Computed properties of W2CO2 (I-4m2)

This crystal was modelled from Mo2CO2 (I-4m2; itself a randomly generated crystal) by replacing Mo by W.

PBEsol: plane-wave DFT (VASP), gave the structure

Computing times, on virtual CPUs of a shared server
Method | k-points | One run
PBEsol (VASP) | 11×11×11 | not given
r2SCAN (GPAW) | 11×11×11 | 9.9 min on 8 CPUs
One run is the wall time to compute the 5-atom cell from scratch, at fixed geometry with those k-points, plus any analysis of its bands, orbitals and charges, which differs between methods.

The cell's proportions changed by 38% as it relaxed. The density of states is a broadened average over interpolated bands, and can be 20% or more from the value at the Fermi level itself. The formation energy's elemental references include diamond-cubic C.

Tetragonal, I-4m2 (No. 119), with a = 3.258 Å, c = 13.087 Å
C 2b (0, 0, 1/2)
O 4e (0, 0, 0.1648)
W 4f (0, 1/2, 0.0911)

Property | PBEsol
Formation energy (eV/atom) | −0.596
Volume per atom (Å³) | 13.89
Density of states at E_F (states/eV per atom) | 0.96

It has no band gap in PBEsol, and the states at the Fermi level are mainly W d. Local-orbital PBE in the program SIESTA disagrees on the volume per atom, giving 14.91 Å³. The machine-learned potential PET-OMat-S has no result, as it relaxes the parent to another structure.